Relaxed structures from a DFT study of the etch step *Ga + *NH2 + HBr(g) → *Ga-Br + NH3(g) (HBr turning NH2 into NH3) on GaN(10-10), with one NH2 on each top Ga and one H on each top N

They can include metastable forms, forms that only their symmetry keeps from distorting, and reference structures, such as a clean host or a free molecule. Many lattices were held, and may come from another functional. Learned potentials proposed many of the starting structures, and made any amorphous part.

A slab (1 Br, 48 Ga, 37 H and 60 N atoms), relaxed in r2SCAN+rVV10 with the first 72 atoms held:
146
Lattice="10.8451 0 0 -4.9375 9.0948 0 0 0 30" pbc="T T F"
H 2.153 0.94 6
H 4.947 2.454 6.001
H 7.739 3.969 6
H -0.313 5.485 6.001
H 2.476 7.003 6
H 5.271 8.517 6.001
H 4.32 0.944 6.148
H 7.113 2.458 6.148
H -0.94 3.975 6.149
H 1.854 5.49 6.149
H 4.644 7.007 6.148
H -3.407 8.523 6.148
N 1.445 0.383 6.471
N 4.237 1.899 6.471
N 7.03 3.414 6.471
N -1.023 4.93 6.472
N 1.769 6.446 6.472
N 4.561 7.962 6.471
H 8.385 1.216 7.479
H 0.332 2.733 7.479
H 3.125 4.248 7.479
H 5.918 5.764 7.479
H -2.135 7.279 7.479
H 0.656 8.796 7.479
Ga 1.394 0.711 8.309
Ga 4.186 2.227 8.309
Ga 6.979 3.743 8.309
Ga -1.074 5.258 8.309
Ga 1.718 6.775 8.31
Ga 4.51 8.29 8.309
N 8.537 0.934 8.448
N 0.484 2.45 8.448
N 3.276 3.966 8.448
N 6.068 5.481 8.448
N -1.985 6.997 8.448
N 0.807 8.513 8.448
Ga 6.809 0.778 9.312
N 3.084 0.95 9.274
Ga -1.244 2.294 9.312
N 5.876 2.466 9.274
Ga 1.548 3.81 9.312
N 8.668 3.982 9.274
Ga 4.341 5.326 9.312
N 0.615 5.498 9.275
Ga -3.712 6.841 9.312
N 3.407 7.013 9.274
Ga -0.92 8.357 9.312
N 6.199 8.529 9.274
N 7.122 0.198 11.127
Ga 2.79 1.514 11.105
N -0.93 1.714 11.127
Ga 5.582 3.03 11.106
N 1.862 3.23 11.127
Ga 8.374 4.546 11.106
N 4.654 4.745 11.127
Ga 0.321 6.062 11.106
N -3.399 6.261 11.127
Ga 3.113 7.577 11.106
N -0.607 7.777 11.128
Ga 5.905 9.093 11.105
Ga 5.421 0.001 12.048
N 1.697 0.198 12.031
Ga 8.213 1.517 12.047
N 4.489 1.714 12.031
Ga 0.16 3.033 12.048
N 7.282 3.229 12.032
Ga 2.952 4.549 12.048
N -0.771 4.745 12.031
Ga 5.745 6.064 12.048
N 2.021 6.261 12.031
Ga -2.309 7.58 12.048
N 4.813 7.777 12.031
Ga 1.39 0.757 13.869
N 8.523 0.956 13.875
Ga 4.183 2.278 13.868
N 0.463 2.471 13.881
Ga 6.978 3.792 13.867
N 3.254 3.989 13.883
Ga -1.075 5.299 13.865
N 6.049 5.506 13.882
Ga 1.718 6.821 13.866
N -2.008 7.014 13.877
Ga 4.517 8.336 13.867
N 0.789 8.535 13.876
Ga 6.823 0.766 14.785
N 3.092 0.957 14.793
Ga 9.61 2.272 14.813
N 5.884 2.474 14.793
Ga 1.557 3.781 14.816
N 8.678 3.986 14.793
Ga 4.351 5.302 14.813
N 0.628 5.498 14.786
Ga -3.705 6.822 14.816
N 3.421 7.018 14.787
Ga -0.92 8.337 14.784
N -4.635 8.537 14.806
Ga -0.008 0.022 16.636
N 7.131 0.208 16.616
Ga 2.775 1.522 16.623
N 9.907 1.717 16.641
Ga 5.579 3.061 16.619
Ga 8.362 4.562 16.616
N 4.65 4.749 16.645
Ga 0.3 6.072 16.599
N -3.397 6.266 16.643
Ga 3.12 7.604 16.601
N -0.615 7.776 16.614
N 1.86 3.222 16.653
N 1.718 0.163 17.511
N 4.512 1.688 17.484
N 7.293 3.21 17.501
N -0.756 4.718 17.489
N 2.025 6.253 17.458
N 4.825 7.753 17.504
Ga 0.493 9.081 17.476
Ga 8.23 1.5 17.611
Ga 0.18 2.998 17.632
Ga 2.968 4.525 17.611
Ga 5.767 6.026 17.627
Ga -2.288 7.54 17.616
H 7.091 3.613 18.429
H -0.909 5.097 18.429
H 1.907 6.519 18.435
H 1.571 0.481 18.476
H 4.307 1.891 18.475
H 4.616 8.065 18.457
N 6.141 5.367 19.346
N -1.768 6.956 19.339
N 8.379 0.838 19.383
N 0.301 2.357 19.386
N 0.811 8.571 19.37
N 3.23 4.399 19.456
H 0.408 7.651 19.572
H 1.812 8.653 19.607
H 9.353 0.959 19.677
H 5.25 5.054 19.744
H -2.357 6.2 19.68
H 1.242 2.288 19.776
H 3.463 3.476 19.824
H 5.189 0.125 19.969
H 7.853 1.42 20.034
H 2.392 4.663 19.969
H 6.487 6.084 19.978
H -1.863 7.715 20.018
H -0.244 2.888 20.059
Br 3.365 1.154 20.663

A slab (1 Br, 48 Ga, 37 H and 60 N atoms), relaxed in r2SCAN+rVV10 with the first 72 atoms held:
146
Lattice="10.8451 0 0 -4.9375 9.0948 0 0 0 30" pbc="T T F"
H 2.153 0.94 6
H 4.947 2.454 6.001
H 7.739 3.969 6
H -0.313 5.485 6.001
H 2.476 7.003 6
H 5.271 8.517 6.001
H 4.32 0.944 6.148
H 7.113 2.458 6.148
H -0.94 3.975 6.149
H 1.854 5.49 6.149
H 4.644 7.007 6.148
H -3.407 8.523 6.148
N 1.445 0.383 6.471
N 4.237 1.899 6.471
N 7.03 3.414 6.471
N -1.023 4.93 6.472
N 1.769 6.446 6.472
N 4.561 7.962 6.471
H 8.385 1.216 7.479
H 0.332 2.733 7.479
H 3.125 4.248 7.479
H 5.918 5.764 7.479
H -2.135 7.279 7.479
H 0.656 8.796 7.479
Ga 1.394 0.711 8.309
Ga 4.186 2.227 8.309
Ga 6.979 3.743 8.309
Ga -1.074 5.258 8.309
Ga 1.718 6.775 8.31
Ga 4.51 8.29 8.309
N 8.537 0.934 8.448
N 0.484 2.45 8.448
N 3.276 3.966 8.448
N 6.068 5.481 8.448
N -1.985 6.997 8.448
N 0.807 8.513 8.448
Ga 6.809 0.778 9.312
N 3.084 0.95 9.274
Ga -1.244 2.294 9.312
N 5.876 2.466 9.274
Ga 1.548 3.81 9.312
N 8.668 3.982 9.274
Ga 4.341 5.326 9.312
N 0.615 5.498 9.275
Ga -3.712 6.841 9.312
N 3.407 7.013 9.274
Ga -0.92 8.357 9.312
N 6.199 8.529 9.274
N 7.122 0.198 11.127
Ga 2.79 1.514 11.105
N -0.93 1.714 11.127
Ga 5.582 3.03 11.106
N 1.862 3.23 11.127
Ga 8.374 4.546 11.106
N 4.654 4.745 11.127
Ga 0.321 6.062 11.106
N -3.399 6.261 11.127
Ga 3.113 7.577 11.106
N -0.607 7.777 11.128
Ga 5.905 9.093 11.105
Ga 5.421 0.001 12.048
N 1.697 0.198 12.031
Ga 8.213 1.517 12.047
N 4.489 1.714 12.031
Ga 0.16 3.033 12.048
N 7.282 3.229 12.032
Ga 2.952 4.549 12.048
N -0.771 4.745 12.031
Ga 5.745 6.064 12.048
N 2.021 6.261 12.031
Ga -2.309 7.58 12.048
N 4.813 7.777 12.031
Ga 1.397 0.762 13.869
N 8.518 0.958 13.883
Ga 4.181 2.271 13.868
N 0.465 2.473 13.882
Ga 6.979 3.786 13.865
N 3.253 3.985 13.875
Ga -1.071 5.303 13.865
N 6.049 5.502 13.876
Ga 1.714 6.825 13.867
N -2 7.02 13.877
Ga 4.507 8.34 13.867
N 0.784 8.537 13.883
Ga 6.819 0.755 14.812
N 3.091 0.959 14.807
Ga -1.23 2.27 14.815
N 5.884 2.469 14.787
Ga 1.557 3.788 14.814
N 8.681 3.983 14.786
Ga 4.34 5.306 14.785
N 0.626 5.503 14.792
Ga -3.702 6.83 14.784
N 3.416 7.022 14.794
Ga -0.915 8.339 14.815
N -4.636 8.539 14.793
Ga -0.003 0.016 16.623
N 7.12 0.203 16.645
Ga 2.773 1.534 16.639
Ga 5.556 3.041 16.6
N 1.86 3.238 16.642
Ga -2.469 4.571 16.599
N 4.636 4.743 16.617
Ga 0.313 6.082 16.614
N -3.396 6.267 16.613
Ga 3.091 7.599 16.621
N -0.614 7.777 16.642
N -0.926 1.712 16.653
N 1.714 0.163 17.51
N 4.505 1.689 17.505
N 7.285 3.224 17.458
N -0.757 4.719 17.489
Ga 5.752 6.046 17.475
N 2.029 6.243 17.5
N 4.823 7.743 17.485
Ga 8.223 1.495 17.611
Ga 0.178 2.997 17.634
Ga 2.953 4.527 17.614
Ga -2.286 7.542 17.615
Ga 0.505 9.051 17.625
H 7.126 3.468 18.435
H -0.992 5.055 18.429
H 1.799 6.633 18.428
H 1.527 0.458 18.476
H 4.359 2.034 18.458
H 4.766 8.025 18.476
N -2.08 6.789 19.338
N 0.854 8.38 19.346
N 0.655 2.541 19.385
N 3.43 4.045 19.386
N 6.007 5.501 19.37
N 8.185 1.204 19.455
H 5.389 4.709 19.607
H 6.997 5.336 19.573
H 2.803 3.29 19.679
H -1.125 6.875 19.679
H 1.605 8.957 19.739
H 8.841 0.513 19.823
H 0.199 1.716 19.775
H 8.405 2.051 19.972
H 3.221 4.803 20.036
H 5.769 6.324 19.969
H -2.667 7.278 20.017
H 0.065 8.49 19.979
H 0.514 3.287 20.06
Br 5.892 8.414 20.667

A slab (1 Br, 48 Ga, 34 H and 59 N atoms), relaxed in r2SCAN+rVV10 with the first 72 atoms held:
142
Lattice="10.8451 0 0 -4.9375 9.0948 0 0 0 30" pbc="T T F"
H 2.153 0.94 6
H 4.947 2.454 6.001
H 7.739 3.969 6
H -0.313 5.485 6.001
H 2.476 7.003 6
H 5.271 8.517 6.001
H 4.32 0.944 6.148
H 7.113 2.458 6.148
H -0.94 3.975 6.149
H 1.854 5.49 6.149
H 4.644 7.007 6.148
H -3.407 8.523 6.148
N 1.445 0.383 6.471
N 4.237 1.899 6.471
N 7.03 3.414 6.471
N -1.023 4.93 6.472
N 1.769 6.446 6.472
N 4.561 7.962 6.471
H 8.385 1.216 7.479
H 0.332 2.733 7.479
H 3.125 4.248 7.479
H 5.918 5.764 7.479
H -2.135 7.279 7.479
H 0.656 8.796 7.479
Ga 1.394 0.711 8.309
Ga 4.186 2.227 8.309
Ga 6.979 3.743 8.309
Ga -1.074 5.258 8.309
Ga 1.718 6.775 8.31
Ga 4.51 8.29 8.309
N 8.537 0.934 8.448
N 0.484 2.45 8.448
N 3.276 3.966 8.448
N 6.068 5.481 8.448
N -1.985 6.997 8.448
N 0.807 8.513 8.448
Ga 6.809 0.778 9.312
N 3.084 0.95 9.274
Ga -1.244 2.294 9.312
N 5.876 2.466 9.274
Ga 1.548 3.81 9.312
N 8.668 3.982 9.274
Ga 4.341 5.326 9.312
N 0.615 5.498 9.275
Ga -3.712 6.841 9.312
N 3.407 7.013 9.274
Ga -0.92 8.357 9.312
N 6.199 8.529 9.274
N 7.122 0.198 11.127
Ga 2.79 1.514 11.105
N -0.93 1.714 11.127
Ga 5.582 3.03 11.106
N 1.862 3.23 11.127
Ga 8.374 4.546 11.106
N 4.654 4.745 11.127
Ga 0.321 6.062 11.106
N -3.399 6.261 11.127
Ga 3.113 7.577 11.106
N -0.607 7.777 11.128
Ga 5.905 9.093 11.105
Ga 5.421 0.001 12.048
N 1.697 0.198 12.031
Ga 8.213 1.517 12.047
N 4.489 1.714 12.031
Ga 0.16 3.033 12.048
N 7.282 3.229 12.032
Ga 2.952 4.549 12.048
N -0.771 4.745 12.031
Ga 5.745 6.064 12.048
N 2.021 6.261 12.031
Ga -2.309 7.58 12.048
N 4.813 7.777 12.031
Ga 1.396 0.758 13.868
N 8.518 0.956 13.876
Ga 4.187 2.277 13.866
N 0.465 2.471 13.876
Ga 6.98 3.789 13.866
N 3.254 3.988 13.876
Ga -1.072 5.308 13.867
N 6.048 5.502 13.881
Ga 1.72 6.826 13.868
N -2.004 7.022 13.886
Ga 4.51 8.338 13.866
N 0.787 8.536 13.883
Ga 6.822 0.761 14.806
N 3.097 0.956 14.794
Ga 9.609 2.275 14.802
N 5.887 2.472 14.786
Ga 1.554 3.791 14.8
N -2.163 3.992 14.789
Ga 4.344 5.305 14.806
N 0.626 5.509 14.796
Ga 7.135 6.819 14.804
N 3.42 7.022 14.794
Ga -0.908 8.339 14.809
N -4.634 8.534 14.793
Ga 10.824 0.016 16.614
N 7.123 0.199 16.63
Ga 2.785 1.55 16.611
N 9.906 1.712 16.625
Ga 5.579 3.056 16.608
N 1.847 3.234 16.627
Ga 8.365 4.557 16.614
N 4.634 4.743 16.629
Ga 0.324 6.076 16.622
N 7.436 6.26 16.648
Ga 3.115 7.599 16.619
N -0.605 7.778 16.661
N 1.71 0.186 17.488
N 4.507 1.698 17.492
N 7.304 3.2 17.483
N -0.752 4.719 17.492
N 2.043 6.244 17.504
Ga -2.316 7.576 17.535
N 4.84 7.743 17.507
Ga 8.225 1.487 17.606
Ga 0.167 2.988 17.595
Ga 2.954 4.509 17.605
Ga 5.745 6.004 17.626
Ga 0.513 9.08 17.615
H 1.545 0.537 18.44
H 4.33 2.072 18.433
H 7.073 3.618 18.404
H -0.942 5.034 18.448
H 1.869 6.62 18.444
H 4.669 8.122 18.447
N 8.6 0.838 19.339
N 0.485 2.339 19.335
N 3.227 3.836 19.345
N 6.03 5.162 19.273
N 0.926 8.518 19.369
H 7.919 0.127 19.603
H -0.221 1.645 19.586
H 2.519 3.136 19.569
H 5.215 4.649 19.603
Br -2.094 7 19.835
H 0.166 7.961 19.754
H 5.938 0.22 19.997
H 6.416 5.717 20.026
H 8.557 1.552 20.06
H 0.461 3.048 20.062
H 3.18 4.534 20.082

A slab (1 Br, 48 Ga, 34 H and 59 N atoms), relaxed in r2SCAN+rVV10 with the first 72 atoms held:
142
Lattice="10.8451 0 0 -4.9375 9.0948 0 0 0 30" pbc="T T F"
H 2.153 0.94 6
H 4.947 2.454 6.001
H 7.739 3.969 6
H -0.313 5.485 6.001
H 2.476 7.003 6
H 5.271 8.517 6.001
H 4.32 0.944 6.148
H 7.113 2.458 6.148
H -0.94 3.975 6.149
H 1.854 5.49 6.149
H 4.644 7.007 6.148
H -3.407 8.523 6.148
N 1.445 0.383 6.471
N 4.237 1.899 6.471
N 7.03 3.414 6.471
N -1.023 4.93 6.472
N 1.769 6.446 6.472
N 4.561 7.962 6.471
H 8.385 1.216 7.479
H 0.332 2.733 7.479
H 3.125 4.248 7.479
H 5.918 5.764 7.479
H -2.135 7.279 7.479
H 0.656 8.796 7.479
Ga 1.394 0.711 8.309
Ga 4.186 2.227 8.309
Ga 6.979 3.743 8.309
Ga -1.074 5.258 8.309
Ga 1.718 6.775 8.31
Ga 4.51 8.29 8.309
N 8.537 0.934 8.448
N 0.484 2.45 8.448
N 3.276 3.966 8.448
N 6.068 5.481 8.448
N -1.985 6.997 8.448
N 0.807 8.513 8.448
Ga 6.809 0.778 9.312
N 3.084 0.95 9.274
Ga -1.244 2.294 9.312
N 5.876 2.466 9.274
Ga 1.548 3.81 9.312
N 8.668 3.982 9.274
Ga 4.341 5.326 9.312
N 0.615 5.498 9.275
Ga -3.712 6.841 9.312
N 3.407 7.013 9.274
Ga -0.92 8.357 9.312
N 6.199 8.529 9.274
N 7.122 0.198 11.127
Ga 2.79 1.514 11.105
N -0.93 1.714 11.127
Ga 5.582 3.03 11.106
N 1.862 3.23 11.127
Ga 8.374 4.546 11.106
N 4.654 4.745 11.127
Ga 0.321 6.062 11.106
N -3.399 6.261 11.127
Ga 3.113 7.577 11.106
N -0.607 7.777 11.128
Ga 5.905 9.093 11.105
Ga 5.421 0.001 12.048
N 1.697 0.198 12.031
Ga 8.213 1.517 12.047
N 4.489 1.714 12.031
Ga 0.16 3.033 12.048
N 7.282 3.229 12.032
Ga 2.952 4.549 12.048
N -0.771 4.745 12.031
Ga 5.745 6.064 12.048
N 2.021 6.261 12.031
Ga -2.309 7.58 12.048
N 4.813 7.777 12.031
Ga 1.396 0.756 13.867
N 8.521 0.957 13.875
Ga 4.187 2.276 13.866
N 0.465 2.47 13.876
Ga 6.98 3.789 13.866
N 3.256 3.987 13.875
Ga -1.073 5.306 13.868
N 6.05 5.503 13.882
Ga 1.719 6.825 13.868
N -2.005 7.02 13.888
Ga 4.51 8.337 13.867
N 0.788 8.536 13.882
Ga 6.824 0.76 14.804
N 3.098 0.952 14.79
Ga -1.234 2.275 14.803
N 5.889 2.472 14.787
Ga 1.555 3.791 14.798
N -2.166 3.991 14.796
Ga 4.344 5.306 14.803
N 0.626 5.507 14.793
Ga 7.136 6.817 14.808
N 3.419 7.021 14.792
Ga -0.906 8.337 14.808
N -4.633 8.532 14.794
Ga 10.825 0.018 16.613
N 7.128 0.201 16.626
Ga 2.781 1.548 16.605
N 9.907 1.715 16.627
Ga 5.579 3.058 16.607
N 1.85 3.234 16.621
Ga -2.473 4.555 16.622
N 4.647 4.748 16.624
Ga 0.332 6.066 16.623
Ga 3.108 7.594 16.619
N 7.442 6.257 16.66
N -0.599 7.77 16.657
N 1.712 0.182 17.488
N 4.512 1.686 17.473
N 7.298 3.207 17.5
N -0.746 4.711 17.495
N 2.049 6.227 17.497
Ga -2.306 7.58 17.538
N 4.832 7.75 17.497
Ga 8.228 1.485 17.606
Ga 0.18 2.981 17.599
Ga 2.976 4.494 17.607
Ga 5.746 6.018 17.619
Ga 0.52 9.069 17.609
H 1.54 0.553 18.433
H 4.309 2.038 18.413
H 7.056 3.568 18.433
H 4.668 8.12 18.441
H -0.921 5.029 18.453
H 1.893 6.572 18.451
N 8.606 0.866 19.346
N 0.524 2.316 19.323
N 5.938 5.298 19.349
N 3.169 3.952 19.382
N 0.957 8.537 19.363
H 7.935 0.148 19.619
H -0.215 1.677 19.616
H 2.627 3.134 19.639
H 4.115 3.859 19.732
H 6.718 5.72 19.844
Br -2.024 6.999 19.836
H 0.231 7.951 19.766
H 5.118 5.499 19.918
H 5.959 0.241 19.989
H 0.62 3.019 20.05
H 8.557 1.588 20.059

A slab (1 Br, 48 Ga, 34 H and 59 N atoms), relaxed in r2SCAN+rVV10 with the first 72 atoms held:
142
Lattice="10.8451 0 0 -4.9375 9.0948 0 0 0 30" pbc="T T F"
H 2.153 0.94 6
H 4.947 2.454 6.001
H 7.739 3.969 6
H -0.313 5.485 6.001
H 2.476 7.003 6
H 5.271 8.517 6.001
H 4.32 0.944 6.148
H 7.113 2.458 6.148
H -0.94 3.975 6.149
H 1.854 5.49 6.149
H 4.644 7.007 6.148
H -3.407 8.523 6.148
N 1.445 0.383 6.471
N 4.237 1.899 6.471
N 7.03 3.414 6.471
N -1.023 4.93 6.472
N 1.769 6.446 6.472
N 4.561 7.962 6.471
H 8.385 1.216 7.479
H 0.332 2.733 7.479
H 3.125 4.248 7.479
H 5.918 5.764 7.479
H -2.135 7.279 7.479
H 0.656 8.796 7.479
Ga 1.394 0.711 8.309
Ga 4.186 2.227 8.309
Ga 6.979 3.743 8.309
Ga -1.074 5.258 8.309
Ga 1.718 6.775 8.31
Ga 4.51 8.29 8.309
N 8.537 0.934 8.448
N 0.484 2.45 8.448
N 3.276 3.966 8.448
N 6.068 5.481 8.448
N -1.985 6.997 8.448
N 0.807 8.513 8.448
Ga 6.809 0.778 9.312
N 3.084 0.95 9.274
Ga -1.244 2.294 9.312
N 5.876 2.466 9.274
Ga 1.548 3.81 9.312
N 8.668 3.982 9.274
Ga 4.341 5.326 9.312
N 0.615 5.498 9.275
Ga -3.712 6.841 9.312
N 3.407 7.013 9.274
Ga -0.92 8.357 9.312
N 6.199 8.529 9.274
N 7.122 0.198 11.127
Ga 2.79 1.514 11.105
N -0.93 1.714 11.127
Ga 5.582 3.03 11.106
N 1.862 3.23 11.127
Ga 8.374 4.546 11.106
N 4.654 4.745 11.127
Ga 0.321 6.062 11.106
N -3.399 6.261 11.127
Ga 3.113 7.577 11.106
N -0.607 7.777 11.128
Ga 5.905 9.093 11.105
Ga 5.421 0.001 12.048
N 1.697 0.198 12.031
Ga 8.213 1.517 12.047
N 4.489 1.714 12.031
Ga 0.16 3.033 12.048
N 7.282 3.229 12.032
Ga 2.952 4.549 12.048
N -0.771 4.745 12.031
Ga 5.745 6.064 12.048
N 2.021 6.261 12.031
Ga -2.309 7.58 12.048
N 4.813 7.777 12.031
Ga 1.394 0.759 13.865
N 8.52 0.955 13.882
Ga 4.186 2.276 13.869
N 0.465 2.472 13.88
Ga 6.978 3.79 13.864
N 3.255 3.986 13.88
Ga -1.074 5.301 13.868
N 6.047 5.503 13.876
Ga 1.716 6.825 13.865
N -2.004 7.016 13.88
Ga 4.513 8.336 13.867
N 0.785 8.538 13.884
Ga 6.823 0.76 14.803
N 3.093 0.955 14.797
Ga -1.234 2.274 14.811
N 5.889 2.471 14.793
Ga 1.556 3.789 14.807
N 8.675 3.983 14.787
Ga 4.349 5.306 14.802
N 0.629 5.506 14.789
Ga 7.138 6.82 14.807
N 3.415 7.02 14.787
Ga -0.919 8.334 14.803
N -4.631 8.538 14.789
Ga -0.006 0.013 16.615
N 7.123 0.2 16.648
Ga 2.765 1.525 16.616
N -0.924 1.716 16.639
Ga 5.588 3.063 16.611
N 1.854 3.224 16.643
Ga 8.36 4.565 16.61
N 4.647 4.745 16.628
Ga 0.31 6.078 16.611
N 7.43 6.26 16.628
Ga 3.118 7.592 16.613
N -0.617 7.782 16.647
Ga 5.42 0 17.525
N 1.715 0.167 17.519
N 4.5 1.705 17.48
N 7.304 3.194 17.511
N -0.763 4.729 17.461
N 2.042 6.23 17.496
N 4.836 7.747 17.476
Ga 8.253 1.478 17.629
Ga 0.162 3.021 17.598
Ga 2.971 4.503 17.595
Ga 5.75 6.033 17.607
Ga -2.306 7.52 17.631
H 4.376 2.027 18.443
H 7.125 3.581 18.447
H -0.975 5.134 18.39
H 1.86 6.561 18.448
H 4.594 8.151 18.398
H 1.504 0.521 18.459
N 8.733 0.718 19.276
N 6.052 5.383 19.35
N -1.991 6.698 19.28
N 0.422 2.546 19.414
N 3.351 3.936 19.36
H 2.888 3.079 19.646
H 5.309 4.724 19.592
H -2.794 6.18 19.627
H 9.594 1.061 19.685
H 1.063 3.216 19.831
Br 0.709 8.622 19.84
H -0.445 2.695 19.927
H 8.018 0.66 19.989
H -1.596 7.264 20.02
H 3.151 4.624 20.08
H 6.028 6.108 20.062
